Relaxed crystal structures

BiMoO4 (P-1), relaxed in r2SCAN:
{"group": "P-1", "cell": {"a": 5.181, "b": 7.052, "c": 5.183, "alpha": 99.8, "beta": 88.98, "gamma": 108.83}, "sites": [["Bi", "2i", 0.4136, 0.6901, 0.3762], ["Mo", "2i", 0.0047, 0.0984, 0.2303], ["O", "2i", 0.2163, 0.1819, 0.9352], ["O", "2i", 0.7686, -0.0013, 0.5767], ["O", "2i", 0.2541, 0.368, 0.4527], ["O", "2i", 0.7535, 0.2243, 0.2295]]}

LiBiBr4 (C2/m), relaxed in r2SCAN:
{"group": "C2/m", "cell": {"a": 14.941, "b": 4.098, "c": 7.058, "beta": 117.92}, "sites": [["Li", "2a", 0, 0, 0], ["Bi", "2d", 0, 0.5, 0.5], ["Br", "4i", 0.1272, 0, 0.795], ["Br", "4i", 0.387, 0, 0.729]]}

LiBiBr4 (P2/c), relaxed in r2SCAN:
{"group": "P2/c", "cell": {"a": 6.445, "b": 8.036, "c": 7.057, "beta": 91.95}, "sites": [["Bi", "2e", 0, 0.1585, 0.25], ["Li", "2f", 0.5, 0.6184, 0.25], ["Br", "4g", 0.2512, 0.1189, 0.9219], ["Br", "4g", 0.2636, 0.3921, 0.4256]]}
